Relaxed structures from a DFT study of an adlayer of EtCp on Ni/Si-terminated NiSi(111)

They can include metastable forms and reference structures, such as a clean host or a free molecule. Learned potentials proposed many of the starting structures, and made any amorphous part.

A slab (C21H27Ni56Si64), relaxed in rev-vdW-DF2 with the first 68 atoms held:
168
Lattice="12.7812 0 0 -2.3901 12.0786 0 0 0 27.5" pbc="T T F"
Si 12.391 1.375 6
Si 5.402 4.395 6
Si 11.195 7.415 6
Si 4.207 10.434 6
Ni 7.761 0.351 6.214
Ni 0.773 3.371 6.214
Ni 6.566 6.391 6.214
Ni -0.422 9.41 6.214
Si 2.795 2.331 6.349
Si 8.588 5.351 6.349
Si 1.6 8.37 6.349
Si 7.393 11.39 6.349
Si 8.068 2.721 6.425
Si 1.08 5.741 6.425
Si 6.873 8.76 6.425
Si -0.115 11.78 6.425
Ni 10.09 1.681 6.56
Ni 3.102 4.701 6.56
Ni 8.895 7.721 6.56
Ni 1.907 10.74 6.56
Si 5.46 0.657 6.774
Si 11.253 3.677 6.774
Si 4.265 6.697 6.774
Si 10.058 9.716 6.774
Ni 4.741 2.824 7.511
Ni 10.534 5.844 7.511
Ni 3.546 8.863 7.511
Ni 9.339 11.883 7.511
Ni 1.213 1.257 7.78
Ni 7.007 4.277 7.78
Ni 0.018 7.296 7.78
Ni 5.811 10.316 7.78
Si 7.483 0.404 8.517
Si 0.494 3.424 8.517
Si 6.288 6.443 8.517
Si -0.701 9.463 8.517
Ni 8.646 2.4 8.731
Ni 1.658 5.42 8.731
Ni 7.451 8.439 8.731
Ni 0.463 11.459 8.731
Si 10.668 1.36 8.866
Si 3.16 1.75 8.942
Si 3.68 4.379 8.866
Si 8.953 4.77 8.942
Si 9.473 7.399 8.866
Si 1.965 7.789 8.942
Si 2.485 10.419 8.866
Si 7.758 10.809 8.942
Ni 5.182 0.71 9.077
Ni 10.975 3.73 9.077
Ni 3.987 6.749 9.077
Ni 9.78 9.769 9.077
Si 6.345 2.706 9.291
Si -0.643 5.725 9.291
Si 5.15 8.745 9.291
Si -1.838 11.765 9.291
Ni -0.167 1.853 10.028
Ni 5.627 4.873 10.028
Ni -1.362 7.892 10.028
Ni 4.432 10.912 10.028
Ni 9.087 0.286 10.296
Ni 2.099 3.305 10.296
Ni 7.892 6.325 10.296
Ni 0.903 9.345 10.296
Si 8.368 2.453 11.033
Si 1.38 5.472 11.033
Si 7.173 8.492 11.033
Si 0.185 11.512 11.033
Ni 3.744 1.444 11.244
Ni 9.527 4.446 11.236
Ni 2.55 7.486 11.273
Ni 8.334 10.514 11.264
Si 5.748 0.389 11.407
Si 11.043 0.766 11.439
Si 11.53 3.386 11.412
Si 4.561 6.395 11.417
Si 10.317 9.416 11.42
Si 2.843 9.857 11.415
Si 4.058 3.78 11.506
Si 9.836 6.791 11.471
Ni 6.088 2.738 11.603
Ni -0.907 5.734 11.566
Ni 4.856 8.762 11.554
Ni -2.103 11.778 11.571
Si 1.479 1.711 11.728
Si 0.266 7.75 11.726
Si 7.24 4.757 11.776
Si 6.061 10.755 11.794
Ni 6.498 6.923 12.539
Ni 7.653 0.864 12.611
Ni 0.652 3.899 12.596
Ni -0.565 9.941 12.599
Ni 9.932 2.306 12.802
Ni 2.96 5.364 12.83
Ni 8.743 8.327 12.848
Ni 1.736 11.396 12.803
Ni 11.581 0.352 13.646
Si 3.421 1.396 13.644
Si 9.204 4.333 13.643
Ni 3.28 9.438 13.609
Ni 4.616 3.447 13.742
Ni 10.41 6.377 13.68
Si 2.145 7.395 13.65
Si 8.019 10.4 13.66
Ni 1.084 1.681 13.864
Ni -0.139 7.711 13.87
Si 5.224 8.344 13.916
Si 11.824 2.663 14.037
Ni 6.874 4.748 13.959
Si -0.213 5.506 14.025
Si 4.899 5.841 14.033
Ni 5.678 10.597 13.98
Si -1.439 11.557 14.021
Si 3.663 11.73 13.96
Si 6.819 2.527 14.07
Si 10.622 8.709 14.055
Si 9.348 0.597 14.209
Si 2.341 3.653 14.219
Si 8.191 6.561 14.227
Si 1.083 9.717 14.228
C 7.155 1.578 15.748
C 0.147 4.66 15.738
C -1.094 10.721 15.746
C 6.236 0.324 15.767
C 11.998 3.42 15.838
C 8.593 1.013 15.945
C 10.789 9.46 15.853
C 1.582 4.097 15.955
C 0.351 10.185 15.967
H 5.267 0.497 16.263
H 11.014 3.65 16.276
H 9.796 9.662 16.282
C 4.699 11.329 16.391
H 3.023 1.5 16.461
H 9.248 1.675 16.535
H 2.241 4.808 16.478
H -0.089 5.385 16.539
H 1.001 10.92 16.47
H -1.345 11.447 16.54
C 5.994 11.724 16.545
H 6.904 2.263 16.578
C 0.048 2.429 16.599
H 2.038 7.928 16.614
C -1.146 8.495 16.631
H 6.644 8.954 16.617
H 8.019 11.087 16.568
C 1.351 2.794 16.684
C 0.144 8.896 16.725
H 4.3 10.363 16.702
H 12.425 1.489 16.985
H 11.247 7.552 17.024
C 7.118 10.994 17.208
C 2.47 2 17.285
H 3.994 3.558 17.45
C 1.276 8.173 17.383
C 6.855 9.527 17.535
H 0.915 7.213 17.787
H 2.049 1.191 17.906
H 7.728 9.073 18.024
C 3.474 2.83 18.091
H 2.354 9.937 18.11
H 7.375 11.553 18.13
H 5.994 9.413 18.211
H 4.239 2.179 18.54
C 1.952 8.988 18.495
H 2.978 3.382 18.904
H 2.788 8.426 18.936
H 1.237 9.227 19.297

A slab (C21H27Ni56Si64), relaxed in rev-vdW-DF2 with the first 68 atoms held:
168
Lattice="12.7812 0 0 -2.3901 12.0786 0 0 0 27.5" pbc="T T F"
Si 12.391 1.375 6
Si 5.402 4.395 6
Si 11.195 7.415 6
Si 4.207 10.434 6
Ni 7.761 0.351 6.214
Ni 0.773 3.371 6.214
Ni 6.566 6.391 6.214
Ni -0.422 9.41 6.214
Si 2.795 2.331 6.349
Si 8.588 5.351 6.349
Si 1.6 8.37 6.349
Si 7.393 11.39 6.349
Si 8.068 2.721 6.425
Si 1.08 5.741 6.425
Si 6.873 8.76 6.425
Si -0.115 11.78 6.425
Ni 10.09 1.681 6.56
Ni 3.102 4.701 6.56
Ni 8.895 7.721 6.56
Ni 1.907 10.74 6.56
Si 5.46 0.657 6.774
Si 11.253 3.677 6.774
Si 4.265 6.697 6.774
Si 10.058 9.716 6.774
Ni 4.741 2.824 7.511
Ni 10.534 5.844 7.511
Ni 3.546 8.863 7.511
Ni 9.339 11.883 7.511
Ni 1.213 1.257 7.78
Ni 7.007 4.277 7.78
Ni 0.018 7.296 7.78
Ni 5.811 10.316 7.78
Si 7.483 0.404 8.517
Si 0.494 3.424 8.517
Si 6.288 6.443 8.517
Si -0.701 9.463 8.517
Ni 8.646 2.4 8.731
Ni 1.658 5.42 8.731
Ni 7.451 8.439 8.731
Ni 0.463 11.459 8.731
Si 10.668 1.36 8.866
Si 3.16 1.75 8.942
Si 3.68 4.379 8.866
Si 8.953 4.77 8.942
Si 9.473 7.399 8.866
Si 1.965 7.789 8.942
Si 2.485 10.419 8.866
Si 7.758 10.809 8.942
Ni 5.182 0.71 9.077
Ni 10.975 3.73 9.077
Ni 3.987 6.749 9.077
Ni 9.78 9.769 9.077
Si 6.345 2.706 9.291
Si -0.643 5.725 9.291
Si 5.15 8.745 9.291
Si -1.838 11.765 9.291
Ni -0.167 1.853 10.028
Ni 5.627 4.873 10.028
Ni -1.362 7.892 10.028
Ni 4.432 10.912 10.028
Ni 9.087 0.286 10.296
Ni 2.099 3.305 10.296
Ni 7.892 6.325 10.296
Ni 0.903 9.345 10.296
Si 8.368 2.453 11.033
Si 1.38 5.472 11.033
Si 7.173 8.492 11.033
Si 0.185 11.512 11.033
Ni 3.734 1.426 11.236
Ni 8.342 10.503 11.244
Ni 9.539 4.466 11.273
Ni 2.54 7.494 11.264
Si 5.738 0.367 11.411
Si 11.549 3.375 11.417
Si 4.524 6.397 11.42
Si 9.832 6.837 11.414
Si 10.347 9.448 11.406
Si 2.86 9.825 11.438
Si 11.046 0.76 11.506
Si 4.043 3.771 11.472
Ni 6.081 2.715 11.566
Ni -0.938 5.742 11.553
Ni 4.885 8.758 11.571
Ni -2.095 11.797 11.603
Si 7.254 4.73 11.726
Si 6.077 10.77 11.728
Si 1.447 1.738 11.777
Si 0.267 7.735 11.8
Ni 0.706 3.903 12.539
Ni 7.641 0.879 12.596
Ni 6.423 6.921 12.599
Ni -0.529 9.924 12.612
Ni 9.948 2.344 12.831
Ni 2.95 5.307 12.848
Ni 8.723 8.375 12.802
Ni 1.75 11.366 12.8
Si 3.412 1.314 13.642
Ni 10.27 6.418 13.607
Ni 3.4 9.411 13.646
Si 8.021 10.454 13.645
Ni 11.605 0.427 13.742
Ni 4.617 3.358 13.68
Si 9.134 4.375 13.65
Si 2.226 7.381 13.66
Ni 6.848 4.691 13.87
Si -0.565 5.326 13.915
Ni 5.683 10.739 13.864
Ni 1.081 1.728 13.96
Si 6.775 2.486 14.025
Si 11.887 2.822 14.033
Ni -0.114 7.581 13.991
Si 5.551 8.537 14.023
Si 10.651 8.711 13.954
Si 3.641 11.722 14.037
Si 4.829 5.69 14.054
Si -1.364 11.586 14.072
Si 9.33 0.633 14.22
Si 2.399 3.541 14.228
Si 8.073 6.695 14.228
Si 1.168 9.66 14.208
C 7.135 1.64 15.738
C 5.897 7.699 15.747
C -1.026 10.633 15.748
C 6.205 0.399 15.837
C 10.837 9.378 15.762
C 4.996 6.44 15.853
C 0.413 10.069 15.944
C 8.569 1.077 15.956
C 7.341 7.161 15.968
H 5.22 0.629 16.275
H 4.003 6.644 16.281
H 9.871 9.546 16.265
C -1.087 8.298 16.371
H 9.228 1.788 16.479
H 6.898 2.365 16.539
H 7.991 7.893 16.473
H 5.647 8.426 16.542
C 0.207 8.695 16.529
H 7.621 10.557 16.468
H 1.066 10.726 16.541
H 9.018 4.888 16.608
C 5.84 5.473 16.631
H 0.877 5.926 16.597
H 2.236 8.069 16.566
H -1.278 11.315 16.581
C 4.646 11.486 16.598
C 7.131 5.87 16.724
H 11.296 7.33 16.678
C 5.949 11.853 16.684
H 5.45 4.53 17.022
H 4.242 10.545 16.982
C 1.331 7.968 17.197
C 7.067 11.06 17.29
C 8.261 5.141 17.379
H 10.983 0.535 17.45
C 1.073 6.499 17.518
H 7.894 4.185 17.787
H 6.643 10.253 17.912
H 1.944 6.049 18.017
H 9.358 6.897 18.096
H 1.575 8.525 18.123
C 8.069 11.892 18.096
H 0.205 6.377 18.183
C 8.947 5.954 18.486
H 8.83 11.243 18.552
H 9.96 0.373 18.901
H 9.778 5.385 18.927
H 8.237 6.204 19.289

A slab (C21H27Ni56Si64), relaxed in rev-vdW-DF2 with the first 68 atoms held:
168
Lattice="12.7812 0 0 -2.3901 12.0786 0 0 0 27.5" pbc="T T F"
Si 12.391 1.375 6
Si 5.402 4.395 6
Si 11.195 7.415 6
Si 4.207 10.434 6
Ni 7.761 0.351 6.214
Ni 0.773 3.371 6.214
Ni 6.566 6.391 6.214
Ni -0.422 9.41 6.214
Si 2.795 2.331 6.349
Si 8.588 5.351 6.349
Si 1.6 8.37 6.349
Si 7.393 11.39 6.349
Si 8.068 2.721 6.425
Si 1.08 5.741 6.425
Si 6.873 8.76 6.425
Si -0.115 11.78 6.425
Ni 10.09 1.681 6.56
Ni 3.102 4.701 6.56
Ni 8.895 7.721 6.56
Ni 1.907 10.74 6.56
Si 5.46 0.657 6.774
Si 11.253 3.677 6.774
Si 4.265 6.697 6.774
Si 10.058 9.716 6.774
Ni 4.741 2.824 7.511
Ni 10.534 5.844 7.511
Ni 3.546 8.863 7.511
Ni 9.339 11.883 7.511
Ni 1.213 1.257 7.78
Ni 7.007 4.277 7.78
Ni 0.018 7.296 7.78
Ni 5.811 10.316 7.78
Si 7.483 0.404 8.517
Si 0.494 3.424 8.517
Si 6.288 6.443 8.517
Si -0.701 9.463 8.517
Ni 8.646 2.4 8.731
Ni 1.658 5.42 8.731
Ni 7.451 8.439 8.731
Ni 0.463 11.459 8.731
Si 10.668 1.36 8.866
Si 3.16 1.75 8.942
Si 3.68 4.379 8.866
Si 8.953 4.77 8.942
Si 9.473 7.399 8.866
Si 1.965 7.789 8.942
Si 2.485 10.419 8.866
Si 7.758 10.809 8.942
Ni 5.182 0.71 9.077
Ni 10.975 3.73 9.077
Ni 3.987 6.749 9.077
Ni 9.78 9.769 9.077
Si 6.345 2.706 9.291
Si -0.643 5.725 9.291
Si 5.15 8.745 9.291
Si -1.838 11.765 9.291
Ni -0.167 1.853 10.028
Ni 5.627 4.873 10.028
Ni -1.362 7.892 10.028
Ni 4.432 10.912 10.028
Ni 9.087 0.286 10.296
Ni 2.099 3.305 10.296
Ni 7.892 6.325 10.296
Ni 0.903 9.345 10.296
Si 8.368 2.453 11.033
Si 1.38 5.472 11.033
Si 7.173 8.492 11.033
Si 0.185 11.512 11.033
Ni 3.733 1.427 11.235
Ni 8.342 10.503 11.243
Ni 9.54 4.466 11.274
Ni 2.541 7.493 11.267
Si 5.735 0.367 11.411
Si 11.55 3.375 11.418
Si 4.523 6.393 11.427
Si 9.831 6.836 11.417
Si 10.344 9.445 11.41
Si 2.86 9.825 11.435
Si 11.045 0.76 11.505
Si 4.042 3.773 11.476
Ni 6.08 2.716 11.568
Ni -0.938 5.743 11.554
Ni 4.884 8.756 11.57
Ni -2.096 11.796 11.603
Si 7.256 4.73 11.72
Si 6.077 10.768 11.726
Si 1.446 1.738 11.776
Si 0.268 7.735 11.794
Ni 0.706 3.904 12.54
Ni 7.639 0.876 12.591
Ni 6.424 6.92 12.594
Ni -0.531 9.921 12.61
Ni 9.947 2.343 12.83
Ni 8.72 8.37 12.806
Ni 1.746 11.362 12.8
Ni 2.957 5.311 12.86
Si 3.41 1.313 13.642
Ni 10.263 6.414 13.61
Ni 3.393 9.409 13.64
Si 8.018 10.453 13.644
Ni 11.603 0.426 13.741
Ni 4.615 3.358 13.684
Si 9.127 4.372 13.655
Si 2.223 7.379 13.665
Ni 6.844 4.687 13.859
Si -0.573 5.322 13.916
Ni 5.681 10.74 13.862
Ni 1.079 1.728 13.959
Si 6.77 2.485 14.016
Si 11.886 2.82 14.033
Ni -0.119 7.575 13.98
Si 5.545 8.538 14.005
Si 10.648 8.707 13.96
Si 3.637 11.714 14.03
Si 4.834 5.68 14.09
Si -1.363 11.586 14.067
Si 9.327 0.634 14.22
Si 2.397 3.54 14.23
Si 8.061 6.686 14.235
Si 1.161 9.652 14.209
C 7.123 1.633 15.724
C 5.891 7.726 15.736
C -1.031 10.637 15.744
C 6.197 0.391 15.827
C 10.827 9.387 15.765
C 5.001 6.464 15.88
C 0.405 10.066 15.944
C 8.559 1.081 15.952
C 7.334 7.198 15.968
H 5.212 0.621 16.265
H 4.001 6.68 16.288
H 9.858 9.567 16.256
H 7.993 7.95 16.437
C -1.108 8.313 16.397
H 9.21 1.799 16.476
H 6.874 2.362 16.515
H 5.64 8.466 16.518
C 0.189 8.701 16.548
H 7.643 10.601 16.488
H 1.061 10.726 16.536
H 0.844 5.931 16.617
H 2.214 8.066 16.575
H -1.279 11.324 16.575
C 4.642 11.484 16.593
H 8.957 4.885 16.744
C 5.84 5.548 16.727
H 11.266 7.35 16.711
C 5.942 11.86 16.685
C 7.127 5.962 16.806
H 4.241 10.543 16.98
H 5.441 4.637 17.177
C 1.312 7.97 17.212
C 7.061 11.081 17.303
H 10.941 0.586 17.515
C 8.284 5.327 17.51
C 1.05 6.502 17.536
H 6.642 10.259 17.908
H 1.924 6.049 18.027
H 8.886 6.131 17.975
H 7.373 3.437 18.129
H 1.565 8.527 18.136
C 8.028 11.925 18.14
H 0.188 6.384 18.21
C 7.928 4.281 18.563
H 8.792 11.287 18.608
H 9.888 0.387 18.94
H 8.837 3.873 19.029
H 7.303 4.718 19.356

A slab (C21H27Ni56Si64), relaxed in rev-vdW-DF2 with the first 68 atoms held:
168
Lattice="12.7812 0 0 -2.3901 12.0786 0 0 0 27.5" pbc="T T F"
Si 12.391 1.375 6
Si 5.402 4.395 6
Si 11.195 7.415 6
Si 4.207 10.434 6
Ni 7.761 0.351 6.214
Ni 0.773 3.371 6.214
Ni 6.566 6.391 6.214
Ni -0.422 9.41 6.214
Si 2.795 2.331 6.349
Si 8.588 5.351 6.349
Si 1.6 8.37 6.349
Si 7.393 11.39 6.349
Si 8.068 2.721 6.425
Si 1.08 5.741 6.425
Si 6.873 8.76 6.425
Si -0.115 11.78 6.425
Ni 10.09 1.681 6.56
Ni 3.102 4.701 6.56
Ni 8.895 7.721 6.56
Ni 1.907 10.74 6.56
Si 5.46 0.657 6.774
Si 11.253 3.677 6.774
Si 4.265 6.697 6.774
Si 10.058 9.716 6.774
Ni 4.741 2.824 7.511
Ni 10.534 5.844 7.511
Ni 3.546 8.863 7.511
Ni 9.339 11.883 7.511
Ni 1.213 1.257 7.78
Ni 7.007 4.277 7.78
Ni 0.018 7.296 7.78
Ni 5.811 10.316 7.78
Si 7.483 0.404 8.517
Si 0.494 3.424 8.517
Si 6.288 6.443 8.517
Si -0.701 9.463 8.517
Ni 8.646 2.4 8.731
Ni 1.658 5.42 8.731
Ni 7.451 8.439 8.731
Ni 0.463 11.459 8.731
Si 10.668 1.36 8.866
Si 3.16 1.75 8.942
Si 3.68 4.379 8.866
Si 8.953 4.77 8.942
Si 9.473 7.399 8.866
Si 1.965 7.789 8.942
Si 2.485 10.419 8.866
Si 7.758 10.809 8.942
Ni 5.182 0.71 9.077
Ni 10.975 3.73 9.077
Ni 3.987 6.749 9.077
Ni 9.78 9.769 9.077
Si 6.345 2.706 9.291
Si -0.643 5.725 9.291
Si 5.15 8.745 9.291
Si -1.838 11.765 9.291
Ni -0.167 1.853 10.028
Ni 5.627 4.873 10.028
Ni -1.362 7.892 10.028
Ni 4.432 10.912 10.028
Ni 9.087 0.286 10.296
Ni 2.099 3.305 10.296
Ni 7.892 6.325 10.296
Ni 0.903 9.345 10.296
Si 8.368 2.453 11.033
Si 1.38 5.472 11.033
Si 7.173 8.492 11.033
Si 0.185 11.512 11.033
Ni 2.549 7.484 11.244
Ni 8.332 10.485 11.236
Ni 3.745 1.446 11.272
Ni 9.529 4.474 11.264
Si 5.757 0.356 11.416
Si 11.512 3.377 11.42
Si 4.039 3.817 11.415
Si 4.554 6.428 11.407
Si 9.849 6.805 11.44
Si 10.335 9.424 11.412
Si 11.031 0.751 11.471
Si 2.863 9.819 11.505
Ni 6.051 2.723 11.554
Ni -0.907 5.739 11.572
Ni 4.893 8.777 11.603
Ni -2.102 11.773 11.565
Si 1.46 1.711 11.727
Si 0.284 7.75 11.727
Si 7.256 4.716 11.795
Si 6.045 10.797 11.776
Ni 7.694 0.884 12.539
Ni 0.63 3.902 12.6
Ni 6.459 6.904 12.611
Ni -0.543 9.938 12.595
Ni 9.938 2.287 12.847
Ni 2.932 5.357 12.802
Ni 8.738 8.345 12.802
Ni 1.766 11.403 12.829
Si 3.342 1.356 13.648
Ni 4.478 3.399 13.608
Ni 10.388 6.39 13.648
Si 2.228 7.435 13.645
Si 8.01 10.373 13.643
Ni 11.605 0.338 13.679
Si 9.214 4.36 13.662
Ni 3.422 9.487 13.74
Ni 1.056 1.672 13.872
Si 6.422 2.305 13.917
Ni -0.11 7.718 13.864
Ni 6.873 4.559 13.982
Si -0.241 5.516 14.026
Si 4.859 5.691 13.96
Si 10.63 8.7 14.038
Ni 5.679 10.789 13.959
Si -1.409 11.544 14.024
Si 3.704 11.881 14.033
Si 11.816 2.671 14.051
Si 5.625 8.568 14.068
Si 9.387 0.522 14.227
Si 2.282 3.677 14.226
Si 8.154 6.637 14.21
Si 1.147 9.693 14.217
C 0.107 4.676 15.75
C 5.96 7.621 15.746
C -1.048 10.698 15.737
C 5.041 6.367 15.766
C 10.806 9.456 15.838
C 11.987 3.416 15.852
C 7.399 7.055 15.945
C 1.551 4.136 15.967
C 0.388 10.137 15.952
H 10.995 3.617 16.285
H 4.072 6.542 16.261
H 9.822 9.684 16.278
C 5.893 5.295 16.393
H 2.202 4.864 16.478
H -0.143 5.4 16.547
C 7.188 5.689 16.547
H 1.807 7.507 16.452
H 8.053 7.718 16.534
H 1.047 10.85 16.474
H -1.284 11.422 16.538
H 3.23 1.857 16.58
C 0.051 2.442 16.619
H 7.825 2.918 16.646
H 9.211 5.044 16.57
H 5.71 8.306 16.576
C -1.14 8.465 16.597
C 1.344 2.838 16.712
H 5.494 4.329 16.704
C 0.162 8.834 16.68
H 12.444 1.496 17.003
H 11.24 7.523 16.981
C 8.312 4.961 17.213
C 1.285 8.04 17.276
H 2.841 9.571 17.348
C 2.475 2.102 17.356
C 8.042 3.5 17.557
H 2.11 1.141 17.754
H 0.868 7.256 17.931
H 8.914 3.046 18.049
C 2.325 8.876 18.029
H 3.572 3.85 18.091
H 8.573 5.529 18.128
H 7.182 3.397 18.237
C 3.166 2.9 18.47
H 3.089 8.227 18.48
H 1.86 9.465 18.834
H 4.002 2.327 18.897
H 2.461 3.136 19.281

A slab (C28H36Ni56Si64), relaxed in rev-vdW-DF2 with the first 68 atoms held:
184
Lattice="12.7812 0 0 -2.3901 12.0786 0 0 0 27.5" pbc="T T F"
Si 12.391 1.375 6
Si 5.402 4.395 6
Si 11.195 7.415 6
Si 4.207 10.434 6
Ni 7.761 0.351 6.214
Ni 0.773 3.371 6.214
Ni 6.566 6.391 6.214
Ni -0.422 9.41 6.214
Si 2.795 2.331 6.349
Si 8.588 5.351 6.349
Si 1.6 8.37 6.349
Si 7.393 11.39 6.349
Si 8.068 2.721 6.425
Si 1.08 5.741 6.425
Si 6.873 8.76 6.425
Si -0.115 11.78 6.425
Ni 10.09 1.681 6.56
Ni 3.102 4.701 6.56
Ni 8.895 7.721 6.56
Ni 1.907 10.74 6.56
Si 5.46 0.657 6.774
Si 11.253 3.677 6.774
Si 4.265 6.697 6.774
Si 10.058 9.716 6.774
Ni 4.741 2.824 7.511
Ni 10.534 5.844 7.511
Ni 3.546 8.863 7.511
Ni 9.339 11.883 7.511
Ni 1.213 1.257 7.78
Ni 7.007 4.277 7.78
Ni 0.018 7.296 7.78
Ni 5.811 10.316 7.78
Si 7.483 0.404 8.517
Si 0.494 3.424 8.517
Si 6.288 6.443 8.517
Si -0.701 9.463 8.517
Ni 8.646 2.4 8.731
Ni 1.658 5.42 8.731
Ni 7.451 8.439 8.731
Ni 0.463 11.459 8.731
Si 10.668 1.36 8.866
Si 3.16 1.75 8.942
Si 3.68 4.379 8.866
Si 8.953 4.77 8.942
Si 9.473 7.399 8.866
Si 1.965 7.789 8.942
Si 2.485 10.419 8.866
Si 7.758 10.809 8.942
Ni 5.182 0.71 9.077
Ni 10.975 3.73 9.077
Ni 3.987 6.749 9.077
Ni 9.78 9.769 9.077
Si 6.345 2.706 9.291
Si -0.643 5.725 9.291
Si 5.15 8.745 9.291
Si -1.838 11.765 9.291
Ni -0.167 1.853 10.028
Ni 5.627 4.873 10.028
Ni -1.362 7.892 10.028
Ni 4.432 10.912 10.028
Ni 9.087 0.286 10.296
Ni 2.099 3.305 10.296
Ni 7.892 6.325 10.296
Ni 0.903 9.345 10.296
Si 8.368 2.453 11.033
Si 1.38 5.472 11.033
Si 7.173 8.492 11.033
Si 0.185 11.512 11.033
Ni 3.743 1.45 11.265
Ni 9.54 4.47 11.268
Ni 2.551 7.488 11.27
Ni 8.343 10.509 11.267
Si 5.735 0.365 11.419
Si 11.531 3.384 11.421
Si 4.542 6.4 11.426
Si 10.332 9.42 11.423
Si 2.858 9.827 11.448
Si 11.042 0.767 11.451
Si 4.053 3.788 11.457
Si 9.846 6.806 11.454
Ni 6.081 2.72 11.577
Ni -0.906 5.737 11.575
Ni 4.885 8.755 11.573
Ni -2.102 11.775 11.574
Si 1.47 1.712 11.736
Si 7.267 4.731 11.726
Si 0.277 7.75 11.733
Si 6.07 10.769 11.733
Ni 7.639 0.871 12.595
Ni 0.651 3.894 12.601
Ni 6.445 6.911 12.595
Ni -0.546 9.931 12.598
Ni 9.93 2.31 12.811
Ni 2.95 5.335 12.82
Ni 8.732 8.343 12.816
Ni 1.743 11.367 12.81
Ni 11.574 0.338 13.659
Si 3.388 1.344 13.657
Ni 4.586 3.36 13.667
Si 9.175 4.36 13.665
Ni 10.374 6.376 13.663
Si 2.189 7.382 13.662
Ni 3.386 9.397 13.653
Si 7.984 10.401 13.657
Ni 1.078 1.673 13.881
Ni 6.866 4.686 13.863
Ni -0.122 7.708 13.876
Ni 5.674 10.732 13.876
Si 6.765 2.49 14.011
Si 11.819 2.648 14.037
Si -0.224 5.51 14.021
Si 5.569 8.533 14
Si 10.622 8.687 14.039
Si -1.412 11.552 14.015
Si 3.633 11.702 14.031
Si 4.839 5.659 14.074
Si 9.326 0.629 14.23
Si 2.34 3.651 14.232
Si 8.12 6.655 14.239
Si 1.141 9.682 14.23
C 7.105 1.633 15.72
C 0.125 4.657 15.735
C 5.913 7.707 15.722
C -1.071 10.7 15.731
C 6.195 0.379 15.822
C 11.994 3.403 15.831
C 10.791 9.452 15.831
C 5.008 6.452 15.86
C 8.548 1.098 15.957
C 1.568 4.115 15.961
C 7.354 7.17 15.962
C 0.369 10.149 15.96
H 5.211 0.594 16.269
H 11.01 3.617 16.279
H 4.015 6.687 16.278
H 9.805 9.676 16.269
H 8.009 7.916 16.446
H 9.187 1.828 16.482
H 6.843 2.358 16.51
H 2.213 4.84 16.486
H -0.127 5.378 16.535
H 5.664 8.443 16.509
H 1.016 10.872 16.483
H -1.317 11.424 16.529
H 3.263 1.887 16.596
C 0.059 2.417 16.586
H 2.033 7.892 16.604
C -1.156 8.47 16.601
H 7.854 10.953 16.619
C 4.651 11.478 16.584
C 1.351 2.813 16.693
H 8.948 4.833 16.746
C 5.842 5.524 16.7
C 0.139 8.854 16.703
C 5.941 11.879 16.695
C 7.13 5.931 16.791
H 12.456 1.464 16.957
H 11.229 7.524 16.981
H 4.267 10.526 16.959
H 5.442 4.607 17.139
C 2.475 2.079 17.352
C 1.256 8.112 17.365
C 7.061 11.153 17.368
C 8.274 5.282 17.506
H 2.121 1.094 17.7
H 0.888 7.139 17.733
H 6.706 10.172 17.726
H 8.881 6.08 17.975
H 7.336 3.403 18.121
H 10.458 0.836 18.194
H 3.477 3.834 18.195
H 2.307 9.858 18.165
C 3.099 2.853 18.521
C 1.908 8.893 18.513
C 7.679 11.942 18.532
C 7.897 4.242 18.558
H 2.743 8.323 18.947
H 3.944 2.295 18.951
H 8.797 3.824 19.032
H 8.514 11.384 18.98
H 9.322 0.055 19.316
H 2.361 3.027 19.318
H 7.27 4.688 19.345
H 1.181 9.1 19.312
